Relaxed surfaces of TaNaAl2N4 (P-3m1)

Miller indices refer to the conventional cell with roughly a = 3.1 Å, c = 10.5 Å. A slab's termination, or an adsorbate's site, needn't be the most stable one. Unless it was free, the lattice is the bulk crystal's, which may come from another functional.

A (01-12) slab (10 Al, 20 N, 5 Na and 5 Ta atoms), relaxed in r2SCAN+rVV10:
40
Lattice="3.0983 0 0 0 12.148 0 0 0 25.636" pbc="T T F"
Na 1.549 6.252 7.663
N 1.549 10.811 7.748
Al 1.549 3.128 7.892
N 0 4.039 8.02
N 0 8.043 8.105
N 1.549 1.336 8.238
Ta 0 11.93 8.157
Al 1.549 8.959 8.505
Al 0 4.423 9.909
N 0 11.947 10.111
Ta 1.549 1.228 10.44
N 1.549 5.229 10.443
Na 0 7.281 10.375
N 1.549 9.305 10.403
N 0 2.595 10.696
Al 0 10.138 10.972
Al 1.549 5.542 12.288
N 1.549 0.983 12.479
Ta 0 2.371 12.818
N 0 6.402 12.828
Na 1.549 8.445 12.818
N 0 10.487 12.808
N 1.549 3.759 13.157
Al 1.549 11.347 13.348
Al 0 6.752 14.664
N 0 2.146 14.94
Ta 1.549 3.514 15.196
N 1.549 7.584 15.233
N 1.549 11.661 15.193
Na 0 9.608 15.261
N 0 4.943 15.525
Al 0 0.318 15.727
Al 1.549 7.93 17.131
N 1.549 3.405 17.398
Ta 0 4.959 17.479
N 0 8.846 17.53
N 0 0.703 17.616
Al 1.549 1.613 17.744
N 1.549 6.078 17.888
Na 1.549 10.638 17.973

A (0001) slab (4 Al, 8 N, 2 Na and 2 Ta atoms), relaxed in r2SCAN+rVV10:
16
Lattice="3.0983 0 0 0 5.3664 0 0 0 25.7984" pbc="T T F"
Na 0 0.094 7.724
N 1.549 4.499 9.265
N 0 1.758 9.364
Al 0 3.548 9.748
Al 1.549 0.913 9.891
N 1.549 0.884 11.837
N 0 3.588 11.795
Ta 1.549 2.688 12.857
Ta 0 5.362 12.941
N 0 1.8 13.962
N 1.549 4.462 14.004
Al 0 1.77 15.908
Al 1.549 4.501 16.05
N 1.549 0.925 16.435
N 0 3.551 16.534
Na 1.549 2.59 18.074

A (01-13) slab (10 Al, 20 N, 5 Na and 5 Ta atoms), relaxed in r2SCAN+rVV10 with the first 15 atoms held:
40
Lattice="3.0983 0 0 -1.5491 13.5489 0 0 0 25.0652" pbc="T T F"
Al 1.549 3 10.738
Na 1.549 5.977 10.763
Al 1.549 8.954 10.788
N 0 3.961 11.14
Ta 0 0 11.842
N 0 12.145 11.767
N 1.549 1.404 11.917
N 1.549 9.588 12.544
Al 0 4.595 12.896
Na 0 7.571 12.921
Al 0 10.548 12.946
N 1.549 5.555 13.299
N 0 0.191 13.925
Ta 1.549 1.594 14
N 0 2.998 14.075
N 0 8.966 7.512
N 0 11.68 7.62
Ta 1.549 10.167 7.669
Na 0 4.524 8.254
N 1.549 6.335 8.388
Al 0 7.322 8.608
Al 0 1.482 8.896
N 1.549 2.38 8.918
Ta 0 11.984 9.505
N 1.549 10.546 9.616
N 1.549 13.406 9.713
N 0 8.01 10.4
N 0 11.183 14.704
Na 1.549 9.188 15.02
Al 1.549 6.18 15.091
Al 1.549 12.079 15.057
N 0 7.122 15.457
Ta 0 3.362 16.001
N 1.549 1.831 16.179
N 1.549 4.538 16.204
Al 1.549 0.131 16.834
N 1.549 12.774 16.865
Al 0 8.051 17.068
N 1.549 8.858 17.475
Na 0 10.713 17.665

A (01-13) slab (20 Al, 40 N, 10 Na and 10 Ta atoms), relaxed in r2SCAN+rVV10:
80
Lattice="6.1966 0 0 -1.5491 13.5489 0 0 0 25.7417" pbc="T T F"
Na 4.647 5.771 7.321
Al 4.647 2.995 7.92
Al 1.549 3.088 7.877
N -0.03 3.949 7.867
N 3.127 3.95 7.867
N 4.645 1.306 8.537
N -0.002 12.188 8.514
N 1.549 1.375 8.56
N 3.099 12.175 8.558
Ta 1.552 13.353 8.752
Ta 4.645 13.356 8.751
N 1.548 9.545 9.415
N 4.647 9.521 9.394
Na 0.036 7.7 9.53
Na 3.061 7.699 9.529
Al 0.01 4.69 9.643
Al 3.087 4.69 9.643
Al -0.006 10.51 9.61
Al 3.104 10.505 9.627
N 1.549 5.587 10.022
N 4.647 5.619 9.954
N 0.004 0.179 10.671
N 3.094 0.178 10.67
Ta 1.549 1.647 10.727
N -0.008 3.036 10.744
N 3.106 3.036 10.744
Ta 4.647 1.624 10.765
N -0.002 11.187 11.415
N 3.1 11.183 11.43
Al 1.549 6.233 11.772
Al 4.647 6.234 11.75
Na 1.546 9.187 11.789
Na 4.65 9.179 11.777
Al 1.547 12.098 11.842
Al 4.649 12.101 11.845
N -0.003 7.152 12.16
N 3.101 7.153 12.161
N 1.549 1.761 12.795
N 4.647 1.754 12.79
Ta 0 3.188 12.871
Ta 3.098 3.188 12.871
N 4.647 4.616 12.947
N 1.549 4.622 12.951
N 1.547 12.773 13.581
N 4.65 12.774 13.582
Al -0.001 7.825 13.897
Al 3.1 7.827 13.899
Al 1.55 0.142 13.991
Al 4.647 0.144 13.97
Na -0.003 10.746 13.965
Na 3.101 10.739 13.953
N 1.548 8.742 14.312
N 4.65 8.739 14.327
N 0.008 3.341 14.997
N 3.091 3.34 14.998
Ta 4.648 4.73 15.015
Ta 1.55 4.753 14.977
N -0.004 6.197 15.071
N 3.103 6.198 15.071
N 4.648 0.79 15.719
N 1.55 0.757 15.788
Al -0.01 1.687 16.098
Al 3.109 1.687 16.099
Al 1.544 9.421 16.115
Al 4.654 9.416 16.132
Na 1.587 12.227 16.213
Na 4.611 12.226 16.211
N 0 10.404 16.348
N 3.099 10.38 16.327
Ta 0.002 6.569 16.99
Ta 3.096 6.573 16.99
N 4.648 5.002 17.182
N 1.551 5.07 17.205
N 4.649 7.738 17.228
N 1.548 7.751 17.184
Al 1.55 3.382 17.822
N 0.03 2.427 17.874
N 3.07 2.426 17.875
Al 4.648 3.288 17.864
Na 1.549 0.606 18.42
